Relaxed structures from a DFT study of an adlayer of atomic N on Al-terminated RuAl(100)

They can include metastable forms and reference structures, such as a clean host or a free molecule. Learned potentials proposed many of the starting structures, and made any amorphous part.

A slab (Al48NRu36), relaxed in rev-vdW-DF2 with the first 48 atoms held:
85
Lattice="10.7907 0 0 -4.1503 9.9606 0 0 0 22.5" pbc="T T F"
Al 0 0 6
Al 4.15 0.83 6
Al 8.3 1.66 6
Al 1.66 2.49 6
Al 5.81 3.32 6
Al -0.83 4.15 6
Al 3.32 4.98 6
Al 7.471 5.81 6
Al 0.83 6.64 6
Al 4.98 7.471 6
Al -1.66 8.3 6
Al 2.49 9.131 6
Ru 2.075 0.415 7.496
Ru 6.225 1.245 7.496
Ru -0.415 2.075 7.496
Ru 3.735 2.905 7.496
Ru 7.886 3.735 7.496
Ru 1.245 4.565 7.496
Ru 5.395 5.395 7.496
Ru -1.245 6.225 7.496
Ru 2.905 7.056 7.496
Ru 7.055 7.886 7.496
Ru 0.415 8.716 7.496
Ru 4.565 9.546 7.496
Al 0 0 8.993
Al 4.15 0.83 8.993
Al 8.3 1.66 8.993
Al 1.66 2.49 8.993
Al 5.81 3.32 8.993
Al -0.83 4.15 8.993
Al 3.32 4.98 8.993
Al 7.471 5.81 8.993
Al 0.83 6.64 8.993
Al 4.98 7.471 8.993
Al -1.66 8.3 8.993
Al 2.49 9.131 8.993
Ru 2.075 0.415 10.489
Ru 6.225 1.245 10.489
Ru -0.415 2.075 10.489
Ru 3.735 2.905 10.489
Ru 7.886 3.735 10.489
Ru 1.245 4.565 10.489
Ru 5.395 5.395 10.489
Ru -1.245 6.225 10.489
Ru 2.905 7.056 10.489
Ru 7.055 7.886 10.489
Ru 0.415 8.716 10.489
Ru 4.565 9.546 10.489
Al -0.018 0.067 11.954
Al 4.156 0.823 11.978
Al 8.3 1.681 11.995
Al 1.651 2.492 11.978
Al 5.819 3.318 11.978
Al -0.83 4.129 11.995
Al 3.315 4.987 11.978
Al 7.488 5.744 11.954
Al 0.85 6.649 11.995
Al 4.912 7.461 11.954
Al -1.592 8.31 11.954
Al 2.47 9.122 11.995
Ru 7.055 7.886 13.217
Ru 2.055 0.386 13.53
Ru 6.221 1.248 13.543
Ru 3.735 2.905 13.531
Ru 1.249 4.562 13.543
Ru 5.415 5.425 13.53
Ru -1.266 6.239 13.539
Ru 4.586 9.532 13.539
Ru -0.411 2.044 13.59
Ru 7.881 3.766 13.59
Ru 2.936 7.064 13.59
Ru 0.385 8.707 13.59
Al 4.127 0.825 14.803
Al 8.299 1.652 14.81
Al 1.665 2.466 14.803
Al 5.806 3.344 14.803
Al -0.828 4.158 14.81
Al 3.344 4.985 14.803
Al 0.823 6.636 14.81
Al 2.497 9.135 14.81
Al 7.434 5.995 14.874
Al 5.165 7.508 14.874
Al -1.845 8.263 14.874
Al 6.677 9.776 14.874
N 7.056 7.885 15.552

A slab (Al48NRu36), relaxed in rev-vdW-DF2 with the first 48 atoms held:
85
Lattice="10.7907 0 0 -4.1503 9.9606 0 0 0 22.5" pbc="T T F"
Al 0 0 6
Al 4.15 0.83 6
Al 8.3 1.66 6
Al 1.66 2.49 6
Al 5.81 3.32 6
Al -0.83 4.15 6
Al 3.32 4.98 6
Al 7.471 5.81 6
Al 0.83 6.64 6
Al 4.98 7.471 6
Al -1.66 8.3 6
Al 2.49 9.131 6
Ru 2.075 0.415 7.496
Ru 6.225 1.245 7.496
Ru -0.415 2.075 7.496
Ru 3.735 2.905 7.496
Ru 7.886 3.735 7.496
Ru 1.245 4.565 7.496
Ru 5.395 5.395 7.496
Ru -1.245 6.225 7.496
Ru 2.905 7.056 7.496
Ru 7.055 7.886 7.496
Ru 0.415 8.716 7.496
Ru 4.565 9.546 7.496
Al 0 0 8.993
Al 4.15 0.83 8.993
Al 8.3 1.66 8.993
Al 1.66 2.49 8.993
Al 5.81 3.32 8.993
Al -0.83 4.15 8.993
Al 3.32 4.98 8.993
Al 7.471 5.81 8.993
Al 0.83 6.64 8.993
Al 4.98 7.471 8.993
Al -1.66 8.3 8.993
Al 2.49 9.131 8.993
Ru 2.075 0.415 10.489
Ru 6.225 1.245 10.489
Ru -0.415 2.075 10.489
Ru 3.735 2.905 10.489
Ru 7.886 3.735 10.489
Ru 1.245 4.565 10.489
Ru 5.395 5.395 10.489
Ru -1.245 6.225 10.489
Ru 2.905 7.056 10.489
Ru 7.055 7.886 10.489
Ru 0.415 8.716 10.489
Ru 4.565 9.546 10.489
Al 4.154 0.828 11.957
Al 8.297 1.635 11.964
Al 1.658 2.492 11.953
Al 5.81 3.32 11.956
Al -0.828 4.149 11.953
Al 3.324 5.005 11.965
Al 7.467 5.813 11.958
Al 0.851 6.654 11.964
Al 4.991 7.463 11.979
Al -1.66 8.3 11.956
Al 2.48 9.138 11.978
Al 6.619 9.947 11.965
Ru 2.07 0.416 13.503
Ru 6.22 1.251 13.547
Ru -0.418 2.07 13.513
Ru 3.732 2.909 13.502
Ru 7.889 3.731 13.502
Ru 1.248 4.57 13.513
Ru 5.401 5.389 13.547
Ru -1.24 6.224 13.502
Ru 7.063 7.883 13.546
Ru 0.408 8.718 13.546
Ru 2.948 7.12 13.579
Ru 4.522 9.481 13.58
Al 0.007 0.006 14.761
Al 4.105 0.86 14.779
Al 8.304 1.669 14.759
Al 1.66 2.49 14.776
Al 5.81 3.321 14.779
Al -0.83 4.15 14.776
Al 3.317 4.971 14.76
Al 7.515 5.781 14.781
Al 0.823 6.635 14.76
Al -1.66 8.3 14.778
Al 5.196 7.327 14.982
Al 2.274 9.274 14.981
N 3.735 8.3 15.319

A slab (Al48N4Ru36), relaxed in rev-vdW-DF2 with the first 48 atoms held:
88
Lattice="10.7907 0 0 -4.1503 9.9606 0 0 0 22.5" pbc="T T F"
Al 0 0 6
Al 4.15 0.83 6
Al 8.3 1.66 6
Al 1.66 2.49 6
Al 5.81 3.32 6
Al -0.83 4.15 6
Al 3.32 4.98 6
Al 7.471 5.81 6
Al 0.83 6.64 6
Al 4.98 7.471 6
Al -1.66 8.3 6
Al 2.49 9.131 6
Ru 2.075 0.415 7.496
Ru 6.225 1.245 7.496
Ru -0.415 2.075 7.496
Ru 3.735 2.905 7.496
Ru 7.886 3.735 7.496
Ru 1.245 4.565 7.496
Ru 5.395 5.395 7.496
Ru -1.245 6.225 7.496
Ru 2.905 7.056 7.496
Ru 7.055 7.886 7.496
Ru 0.415 8.716 7.496
Ru 4.565 9.546 7.496
Al 0 0 8.993
Al 4.15 0.83 8.993
Al 8.3 1.66 8.993
Al 1.66 2.49 8.993
Al 5.81 3.32 8.993
Al -0.83 4.15 8.993
Al 3.32 4.98 8.993
Al 7.471 5.81 8.993
Al 0.83 6.64 8.993
Al 4.98 7.471 8.993
Al -1.66 8.3 8.993
Al 2.49 9.131 8.993
Ru 2.075 0.415 10.489
Ru 6.225 1.245 10.489
Ru -0.415 2.075 10.489
Ru 3.735 2.905 10.489
Ru 7.886 3.735 10.489
Ru 1.245 4.565 10.489
Ru 5.395 5.395 10.489
Ru -1.245 6.225 10.489
Ru 2.905 7.056 10.489
Ru 7.055 7.886 10.489
Ru 0.415 8.716 10.489
Ru 4.565 9.546 10.489
Al 4.121 0.784 11.918
Al 5.855 3.375 11.937
Al -0.001 0.059 11.981
Al 8.367 1.694 12.009
Al 1.601 2.471 11.996
Al -0.832 4.124 12.013
Al 3.301 5.046 11.991
Al 7.482 5.761 11.96
Al 0.837 6.668 12.015
Al 4.916 7.456 11.98
Al -1.613 8.295 11.957
Al 2.478 9.066 11.998
Ru 6.194 1.261 13.278
Ru 3.761 2.883 13.273
Ru 7.061 7.882 13.266
Ru 1.272 4.555 13.535
Ru 5.387 5.388 13.54
Ru 4.553 9.553 13.51
Ru 2.122 0.387 13.557
Ru 7.853 3.735 13.602
Ru -1.285 6.25 13.585
Ru 0.355 8.797 13.598
Ru -0.384 2.022 13.724
Ru 2.928 7.076 13.704
Al -0.831 4.158 14.812
Al 0.804 6.643 14.795
Al 8.107 1.625 14.904
Al 1.859 2.531 14.871
Al 5.75 3.256 14.92
Al 3.392 4.801 14.901
Al 7.376 5.929 14.88
Al 5.139 7.506 14.893
Al 2.478 9.317 14.876
Al 6.624 9.776 14.877
Al -1.915 8.142 15.062
Al 4.362 1.13 15.216
N -0.848 9.616 15.232
N 6.259 1.238 15.584
N 3.74 2.935 15.573
N 6.995 7.906 15.587

A slab (Al48N4Ru36), relaxed in rev-vdW-DF2 with the first 48 atoms held:
88
Lattice="10.7907 0 0 -4.1503 9.9606 0 0 0 22.5" pbc="T T F"
Al 0 0 6
Al 4.15 0.83 6
Al 8.3 1.66 6
Al 1.66 2.49 6
Al 5.81 3.32 6
Al -0.83 4.15 6
Al 3.32 4.98 6
Al 7.471 5.81 6
Al 0.83 6.64 6
Al 4.98 7.471 6
Al -1.66 8.3 6
Al 2.49 9.131 6
Ru 2.075 0.415 7.496
Ru 6.225 1.245 7.496
Ru -0.415 2.075 7.496
Ru 3.735 2.905 7.496
Ru 7.886 3.735 7.496
Ru 1.245 4.565 7.496
Ru 5.395 5.395 7.496
Ru -1.245 6.225 7.496
Ru 2.905 7.056 7.496
Ru 7.055 7.886 7.496
Ru 0.415 8.716 7.496
Ru 4.565 9.546 7.496
Al 0 0 8.993
Al 4.15 0.83 8.993
Al 8.3 1.66 8.993
Al 1.66 2.49 8.993
Al 5.81 3.32 8.993
Al -0.83 4.15 8.993
Al 3.32 4.98 8.993
Al 7.471 5.81 8.993
Al 0.83 6.64 8.993
Al 4.98 7.471 8.993
Al -1.66 8.3 8.993
Al 2.49 9.131 8.993
Ru 2.075 0.415 10.489
Ru 6.225 1.245 10.489
Ru -0.415 2.075 10.489
Ru 3.735 2.905 10.489
Ru 7.886 3.735 10.489
Ru 1.245 4.565 10.489
Ru 5.395 5.395 10.489
Ru -1.245 6.225 10.489
Ru 2.905 7.056 10.489
Ru 7.055 7.886 10.489
Ru 0.415 8.716 10.489
Ru 4.565 9.546 10.489
Al 4.1 0.835 12.015
Al 8.291 1.688 11.972
Al 1.689 2.448 11.954
Al 5.821 3.307 11.99
Al -0.882 4.135 11.955
Al 3.376 4.998 11.954
Al 7.462 5.795 11.989
Al 0.832 6.718 11.96
Al 4.989 7.436 11.957
Al -1.664 8.349 11.988
Al 2.464 9.115 11.958
Al -4.127 9.948 11.96
Ru 1.252 4.581 13.247
Ru 4.562 9.543 13.325
Ru 6.198 1.18 13.515
Ru -0.373 2.063 13.497
Ru 5.389 5.375 13.537
Ru -1.21 6.249 13.484
Ru 1.969 0.47 13.625
Ru 3.691 2.945 13.605
Ru 7.939 3.697 13.635
Ru 2.895 7.082 13.576
Ru 7.022 7.913 13.582
Ru 0.454 8.761 13.61
Al 8.328 1.558 14.848
Al 5.81 3.308 14.771
Al -0.682 4.218 14.827
Al 7.491 5.815 14.771
Al 4.976 7.43 14.8
Al -1.676 8.3 14.764
Al 3.964 0.958 14.941
Al 3.177 5.023 14.857
Al 0.867 6.481 14.879
Al 1.693 2.834 15.061
Al 2.851 9.028 15.127
Al 6.354 9.775 15.109
N 5.469 0.011 15.227
N 0.714 1.321 15.234
N 1.151 4.631 15.578
N 4.521 9.793 15.667

A slab (Al48N4Ru36), relaxed in rev-vdW-DF2 with the first 48 atoms held:
88
Lattice="10.7907 0 0 -4.1503 9.9606 0 0 0 22.5" pbc="T T F"
Al 0 0 6
Al 4.15 0.83 6
Al 8.3 1.66 6
Al 1.66 2.49 6
Al 5.81 3.32 6
Al -0.83 4.15 6
Al 3.32 4.98 6
Al 7.471 5.81 6
Al 0.83 6.64 6
Al 4.98 7.471 6
Al -1.66 8.3 6
Al 2.49 9.131 6
Ru 2.075 0.415 7.496
Ru 6.225 1.245 7.496
Ru -0.415 2.075 7.496
Ru 3.735 2.905 7.496
Ru 7.886 3.735 7.496
Ru 1.245 4.565 7.496
Ru 5.395 5.395 7.496
Ru -1.245 6.225 7.496
Ru 2.905 7.056 7.496
Ru 7.055 7.886 7.496
Ru 0.415 8.716 7.496
Ru 4.565 9.546 7.496
Al 0 0 8.993
Al 4.15 0.83 8.993
Al 8.3 1.66 8.993
Al 1.66 2.49 8.993
Al 5.81 3.32 8.993
Al -0.83 4.15 8.993
Al 3.32 4.98 8.993
Al 7.471 5.81 8.993
Al 0.83 6.64 8.993
Al 4.98 7.471 8.993
Al -1.66 8.3 8.993
Al 2.49 9.131 8.993
Ru 2.075 0.415 10.489
Ru 6.225 1.245 10.489
Ru -0.415 2.075 10.489
Ru 3.735 2.905 10.489
Ru 7.886 3.735 10.489
Ru 1.245 4.565 10.489
Ru 5.395 5.395 10.489
Ru -1.245 6.225 10.489
Ru 2.905 7.056 10.489
Ru 7.055 7.886 10.489
Ru 0.415 8.716 10.489
Ru 4.565 9.546 10.489
Al 10.741 0.023 11.928
Al 7.538 5.788 11.946
Al 4.944 7.531 11.946
Al -1.61 8.258 11.937
Al 4.191 0.833 11.979
Al 8.261 1.666 12.041
Al 1.64 2.524 11.982
Al 5.833 3.263 11.979
Al -0.817 4.142 12.013
Al 3.261 4.973 11.979
Al 0.841 6.615 12.011
Al 2.497 9.169 12.015
Ru 5.418 5.421 13.245
Ru 2.042 0.37 13.288
Ru 7.063 7.904 13.297
Ru 3.742 2.9 13.535
Ru -0.424 2 13.571
Ru 7.858 3.79 13.604
Ru -1.282 6.254 13.581
Ru 2.976 7.068 13.56
Ru 0.377 8.72 13.552
Ru 4.636 9.557 13.625
Ru 6.167 1.278 13.681
Ru 1.287 4.521 13.65
Al -0.841 4.167 14.799
Al 0.847 6.646 14.793
Al 2.473 9.127 14.802
Al 3.949 0.783 14.906
Al 1.729 2.296 14.872
Al 5.747 3.542 14.907
Al 3.519 5.017 14.881
Al -1.741 8.326 14.939
Al 8.139 1.79 14.985
Al 7.333 5.925 14.991
Al 5.162 7.346 14.961
N 9.635 0.792 15.244
Al -3.832 9.715 15.236
N 5.399 5.418 15.54
N 2.107 0.397 15.582
N 7.106 7.824 15.568

A slab (Al48N4Ru36), relaxed in rev-vdW-DF2 with the first 48 atoms held:
88
Lattice="10.7907 0 0 -4.1503 9.9606 0 0 0 22.5" pbc="T T F"
Al 0 0 6
Al 4.15 0.83 6
Al 8.3 1.66 6
Al 1.66 2.49 6
Al 5.81 3.32 6
Al -0.83 4.15 6
Al 3.32 4.98 6
Al 7.471 5.81 6
Al 0.83 6.64 6
Al 4.98 7.471 6
Al -1.66 8.3 6
Al 2.49 9.131 6
Ru 2.075 0.415 7.496
Ru 6.225 1.245 7.496
Ru -0.415 2.075 7.496
Ru 3.735 2.905 7.496
Ru 7.886 3.735 7.496
Ru 1.245 4.565 7.496
Ru 5.395 5.395 7.496
Ru -1.245 6.225 7.496
Ru 2.905 7.056 7.496
Ru 7.055 7.886 7.496
Ru 0.415 8.716 7.496
Ru 4.565 9.546 7.496
Al 0 0 8.993
Al 4.15 0.83 8.993
Al 8.3 1.66 8.993
Al 1.66 2.49 8.993
Al 5.81 3.32 8.993
Al -0.83 4.15 8.993
Al 3.32 4.98 8.993
Al 7.471 5.81 8.993
Al 0.83 6.64 8.993
Al 4.98 7.471 8.993
Al -1.66 8.3 8.993
Al 2.49 9.131 8.993
Ru 2.075 0.415 10.489
Ru 6.225 1.245 10.489
Ru -0.415 2.075 10.489
Ru 3.735 2.905 10.489
Ru 7.886 3.735 10.489
Ru 1.245 4.565 10.489
Ru 5.395 5.395 10.489
Ru -1.245 6.225 10.489
Ru 2.905 7.056 10.489
Ru 7.055 7.886 10.489
Ru 0.415 8.716 10.489
Ru 4.565 9.546 10.489
Al 10.743 0.032 11.911
Al -1.613 8.269 11.911
Al 4.179 0.81 11.962
Al 8.259 1.688 12.01
Al 1.631 2.509 11.962
Al 5.819 3.315 11.972
Al -0.83 4.15 11.994
Al 3.312 4.986 11.972
Al 7.5 5.792 11.962
Al 0.872 6.613 12.01
Al 4.952 7.49 11.962
Al 2.49 9.131 11.994
Ru 2.042 0.366 13.292
Ru 7.088 7.935 13.292
Ru 3.706 2.861 13.504
Ru 5.425 5.439 13.504
Ru 6.167 1.236 13.595
Ru -0.443 1.999 13.563
Ru 7.871 3.793 13.595
Ru 1.26 4.508 13.595
Ru -1.217 6.302 13.563
Ru 2.964 7.064 13.595
Ru 0.355 8.661 13.564
Ru 4.625 9.601 13.564
Al 5.745 3.364 14.785
Al -0.83 4.15 14.767
Al 3.386 4.937 14.785
Al 2.49 9.13 14.767
Al 3.952 0.785 14.856
Al 1.695 2.29 14.856
Al 7.436 6.011 14.856
Al 5.179 7.515 14.856
Al 8.087 1.803 14.967
Al 1.044 6.498 14.967
Al -1.9 8.462 15.143
Al -3.91 9.8 15.143
N 9.557 0.824 15.276
N -0.426 7.477 15.276
N 2.082 0.426 15.6
N 7.049 7.874 15.6

A slab (Al48N6Ru36), relaxed in rev-vdW-DF2 with the first 48 atoms held:
90
Lattice="10.7907 0 0 -4.1503 9.9606 0 0 0 22.5" pbc="T T F"
Al 0 0 6
Al 4.15 0.83 6
Al 8.3 1.66 6
Al 1.66 2.49 6
Al 5.81 3.32 6
Al -0.83 4.15 6
Al 3.32 4.98 6
Al 7.471 5.81 6
Al 0.83 6.64 6
Al 4.98 7.471 6
Al -1.66 8.3 6
Al 2.49 9.131 6
Ru 2.075 0.415 7.496
Ru 6.225 1.245 7.496
Ru -0.415 2.075 7.496
Ru 3.735 2.905 7.496
Ru 7.886 3.735 7.496
Ru 1.245 4.565 7.496
Ru 5.395 5.395 7.496
Ru -1.245 6.225 7.496
Ru 2.905 7.056 7.496
Ru 7.055 7.886 7.496
Ru 0.415 8.716 7.496
Ru 4.565 9.546 7.496
Al 0 0 8.993
Al 4.15 0.83 8.993
Al 8.3 1.66 8.993
Al 1.66 2.49 8.993
Al 5.81 3.32 8.993
Al -0.83 4.15 8.993
Al 3.32 4.98 8.993
Al 7.471 5.81 8.993
Al 0.83 6.64 8.993
Al 4.98 7.471 8.993
Al -1.66 8.3 8.993
Al 2.49 9.131 8.993
Ru 2.075 0.415 10.489
Ru 6.225 1.245 10.489
Ru -0.415 2.075 10.489
Ru 3.735 2.905 10.489
Ru 7.886 3.735 10.489
Ru 1.245 4.565 10.489
Ru 5.395 5.395 10.489
Ru -1.245 6.225 10.489
Ru 2.905 7.056 10.489
Ru 7.055 7.886 10.489
Ru 0.415 8.716 10.489
Ru 4.565 9.546 10.489
Al 0.027 0.041 11.918
Al 1.633 2.449 11.918
Al 3.348 5.021 11.918
Al 4.953 7.429 11.918
Al 4.146 0.765 12.01
Al 8.305 1.724 12.01
Al 5.868 3.349 12.01
Al -0.888 4.122 12.01
Al 7.466 5.746 12.01
Al 0.834 6.705 12.01
Al -1.602 8.329 12.01
Al 2.432 9.102 12.01
Ru 3.696 2.932 13.296
Ru 1.285 4.539 13.296
Ru 7.016 7.912 13.296
Ru 4.605 9.52 13.296
Ru 6.225 1.245 13.522
Ru -1.245 6.225 13.522
Ru 2.014 0.456 13.573
Ru -0.354 2.034 13.573
Ru 5.334 5.436 13.574
Ru 2.966 7.015 13.573
Ru 7.886 3.735 13.781
Ru 0.415 8.715 13.781
Al 4.126 1.015 14.877
Al 8.325 1.474 14.878
Al 5.63 3.271 14.877
Al -0.65 4.199 14.877
Al 7.446 5.996 14.878
Al 0.854 6.455 14.877
Al -1.84 8.252 14.877
Al 2.671 9.18 14.877
Al 1.817 2.726 15.146
Al 3.164 4.745 15.142
Al 5.137 7.706 15.145
Al 6.484 9.725 15.146
N 0.83 1.246 15.258
N 4.149 6.227 15.259
N 3.746 2.897 15.596
N 1.234 4.573 15.596
N 7.067 7.878 15.597
N 4.554 9.553 15.596

A slab (Al48N6Ru36), relaxed in rev-vdW-DF2 with the first 48 atoms held:
90
Lattice="10.7907 0 0 -4.1503 9.9606 0 0 0 22.5" pbc="T T F"
Al 0 0 6
Al 4.15 0.83 6
Al 8.3 1.66 6
Al 1.66 2.49 6
Al 5.81 3.32 6
Al -0.83 4.15 6
Al 3.32 4.98 6
Al 7.471 5.81 6
Al 0.83 6.64 6
Al 4.98 7.471 6
Al -1.66 8.3 6
Al 2.49 9.131 6
Ru 2.075 0.415 7.496
Ru 6.225 1.245 7.496
Ru -0.415 2.075 7.496
Ru 3.735 2.905 7.496
Ru 7.886 3.735 7.496
Ru 1.245 4.565 7.496
Ru 5.395 5.395 7.496
Ru -1.245 6.225 7.496
Ru 2.905 7.056 7.496
Ru 7.055 7.886 7.496
Ru 0.415 8.716 7.496
Ru 4.565 9.546 7.496
Al 0 0 8.993
Al 4.15 0.83 8.993
Al 8.3 1.66 8.993
Al 1.66 2.49 8.993
Al 5.81 3.32 8.993
Al -0.83 4.15 8.993
Al 3.32 4.98 8.993
Al 7.471 5.81 8.993
Al 0.83 6.64 8.993
Al 4.98 7.471 8.993
Al -1.66 8.3 8.993
Al 2.49 9.131 8.993
Ru 2.075 0.415 10.489
Ru 6.225 1.245 10.489
Ru -0.415 2.075 10.489
Ru 3.735 2.905 10.489
Ru 7.886 3.735 10.489
Ru 1.245 4.565 10.489
Ru 5.395 5.395 10.489
Ru -1.245 6.225 10.489
Ru 2.905 7.056 10.489
Ru 7.055 7.886 10.489
Ru 0.415 8.716 10.489
Ru 4.565 9.546 10.489
Al -0.832 4.133 11.929
Al 3.325 4.992 11.946
Al 0.891 6.665 11.949
Al 10.779 0.013 11.978
Al 4.139 0.818 11.953
Al 8.282 1.648 11.989
Al 1.617 2.457 11.964
Al 5.822 3.309 11.97
Al 7.445 5.827 11.963
Al 5.001 7.471 12.005
Al -1.668 8.339 11.958
Al 2.518 9.1 11.971
Ru 3.705 2.917 13.336
Ru -1.218 6.212 13.291
Ru 1.238 4.563 13.391
Ru 6.187 1.249 13.535
Ru -0.489 2.168 13.523
Ru 7.881 3.781 13.529
Ru 0.41 8.737 13.501
Ru 2.081 0.437 13.562
Ru 5.418 5.349 13.554
Ru 2.962 6.937 13.608
Ru 7.116 7.862 13.581
Ru 4.57 9.528 13.597
Al 0.024 0.045 14.76
Al 0.742 6.687 14.806
Al 2.458 9.085 14.755
Al 4.079 0.952 14.894
Al 8.155 1.542 14.926
Al -1.553 8.204 14.866
Al 1.702 2.465 14.951
Al 5.606 3.11 15.032
Al 5.135 7.556 14.953
N 9.137 3.051 15.13
N 6.675 4.576 15.114
Al 7.795 6.005 15.05
N 4.157 6.04 15.181
Al -0.519 4.452 15.287
Al 3.089 4.573 15.306
N 3.804 2.79 15.63
N -1.096 6.282 15.603
N 1.288 4.197 15.703

A slab (Al48N6Ru36), relaxed in rev-vdW-DF2 with the first 48 atoms held:
90
Lattice="10.7907 0 0 -4.1503 9.9606 0 0 0 22.5" pbc="T T F"
Al 0 0 6
Al 4.15 0.83 6
Al 8.3 1.66 6
Al 1.66 2.49 6
Al 5.81 3.32 6
Al -0.83 4.15 6
Al 3.32 4.98 6
Al 7.471 5.81 6
Al 0.83 6.64 6
Al 4.98 7.471 6
Al -1.66 8.3 6
Al 2.49 9.131 6
Ru 2.075 0.415 7.496
Ru 6.225 1.245 7.496
Ru -0.415 2.075 7.496
Ru 3.735 2.905 7.496
Ru 7.886 3.735 7.496
Ru 1.245 4.565 7.496
Ru 5.395 5.395 7.496
Ru -1.245 6.225 7.496
Ru 2.905 7.056 7.496
Ru 7.055 7.886 7.496
Ru 0.415 8.716 7.496
Ru 4.565 9.546 7.496
Al 0 0 8.993
Al 4.15 0.83 8.993
Al 8.3 1.66 8.993
Al 1.66 2.49 8.993
Al 5.81 3.32 8.993
Al -0.83 4.15 8.993
Al 3.32 4.98 8.993
Al 7.471 5.81 8.993
Al 0.83 6.64 8.993
Al 4.98 7.471 8.993
Al -1.66 8.3 8.993
Al 2.49 9.131 8.993
Ru 2.075 0.415 10.489
Ru 6.225 1.245 10.489
Ru -0.415 2.075 10.489
Ru 3.735 2.905 10.489
Ru 7.886 3.735 10.489
Ru 1.245 4.565 10.489
Ru 5.395 5.395 10.489
Ru -1.245 6.225 10.489
Ru 2.905 7.056 10.489
Ru 7.055 7.886 10.489
Ru 0.415 8.716 10.489
Ru 4.565 9.546 10.489
Al 0.807 6.601 11.934
Al 2.532 9.164 11.938
Al 4.171 0.877 11.966
Al 8.307 1.617 11.956
Al 1.658 2.536 12.001
Al 5.785 3.281 11.972
Al -0.797 4.156 11.953
Al 3.289 4.946 11.981
Al 7.481 5.836 11.964
Al 5.004 7.501 11.987
Al -1.714 8.289 11.975
Al 6.636 9.935 11.986
Ru 7.875 3.724 13.298
Ru 2.891 7.052 13.311
Ru 0.431 8.72 13.272
Ru 2.14 0.453 13.52
Ru -0.426 2.084 13.517
Ru 5.373 5.372 13.524
Ru 6.241 1.212 13.598
Ru 3.752 2.918 13.571
Ru 1.214 4.644 13.625
Ru -1.231 6.216 13.555
Ru 7.027 7.804 13.596
Ru 4.515 9.536 13.609
Al 10.779 -0.001 14.733
Al -1.48 8.293 14.837
Al 8.321 1.778 14.881
Al 1.478 2.641 14.934
Al -0.96 4.102 14.874
Al 6.105 3.191 15.045
Al 7.696 5.574 15.037
Al 0.87 6.822 14.99
Al 2.391 8.971 14.961
Al 4.403 0.567 15.072
N 4.57 4.171 15.112
Al 3.084 5.229 15.068
N 6.173 6.553 15.146
Al 4.678 7.583 15.054
N 2.961 1.645 15.172
N 7.953 3.684 15.606
N 2.859 7.096 15.614
N 0.376 8.66 15.571

A slab (Al48N6Ru36), relaxed in rev-vdW-DF2 with the first 48 atoms held:
90
Lattice="10.7907 0 0 -4.1503 9.9606 0 0 0 22.5" pbc="T T F"
Al 0 0 6
Al 4.15 0.83 6
Al 8.3 1.66 6
Al 1.66 2.49 6
Al 5.81 3.32 6
Al -0.83 4.15 6
Al 3.32 4.98 6
Al 7.471 5.81 6
Al 0.83 6.64 6
Al 4.98 7.471 6
Al -1.66 8.3 6
Al 2.49 9.131 6
Ru 2.075 0.415 7.496
Ru 6.225 1.245 7.496
Ru -0.415 2.075 7.496
Ru 3.735 2.905 7.496
Ru 7.886 3.735 7.496
Ru 1.245 4.565 7.496
Ru 5.395 5.395 7.496
Ru -1.245 6.225 7.496
Ru 2.905 7.056 7.496
Ru 7.055 7.886 7.496
Ru 0.415 8.716 7.496
Ru 4.565 9.546 7.496
Al 0 0 8.993
Al 4.15 0.83 8.993
Al 8.3 1.66 8.993
Al 1.66 2.49 8.993
Al 5.81 3.32 8.993
Al -0.83 4.15 8.993
Al 3.32 4.98 8.993
Al 7.471 5.81 8.993
Al 0.83 6.64 8.993
Al 4.98 7.471 8.993
Al -1.66 8.3 8.993
Al 2.49 9.131 8.993
Ru 2.075 0.415 10.489
Ru 6.225 1.245 10.489
Ru -0.415 2.075 10.489
Ru 3.735 2.905 10.489
Ru 7.886 3.735 10.489
Ru 1.245 4.565 10.489
Ru 5.395 5.395 10.489
Ru -1.245 6.225 10.489
Ru 2.905 7.056 10.489
Ru 7.055 7.886 10.489
Ru 0.415 8.716 10.489
Ru 4.565 9.546 10.489
Al 4.115 0.807 11.94
Al 1.638 2.443 11.948
Al 8.349 1.657 11.979
Al 5.849 3.381 11.96
Al -0.841 4.095 11.958
Al 3.373 5.056 11.977
Al 7.436 5.784 11.983
Al 0.863 6.685 11.954
Al 4.963 7.46 12.001
Al -1.691 8.332 11.972
Al 2.485 9.097 11.979
Al 6.645 9.947 12.016
Ru 6.182 1.276 13.3
Ru 3.728 2.92 13.317
Ru 1.285 4.546 13.296
Ru -1.217 6.217 13.296
Ru 2.108 0.434 13.589
Ru -0.348 2.079 13.612
Ru 7.949 3.693 13.588
Ru 5.41 5.357 13.615
Ru 7.094 7.838 13.597
Ru 0.353 8.747 13.55
Ru 4.532 9.569 13.563
Ru 2.808 7.069 13.651
Al 4.938 7.442 14.793
Al 8.086 1.627 14.923
Al 5.761 3.263 14.95
Al 7.658 5.748 14.892
Al 2.423 9.312 14.871
Al 6.543 9.79 14.939
Al -0.708 4.303 14.973
Al 3.295 4.919 14.963
Al 0.76 6.439 15.008
Al -1.695 7.993 15.061
Al 4.338 1.153 15.197
N 0.914 1.308 15.192
Al 1.884 2.826 15.206
N -0.796 9.583 15.163
N 6.23 1.231 15.588
N 3.793 2.988 15.59
N 1.263 4.597 15.565
N -1.184 6.182 15.58
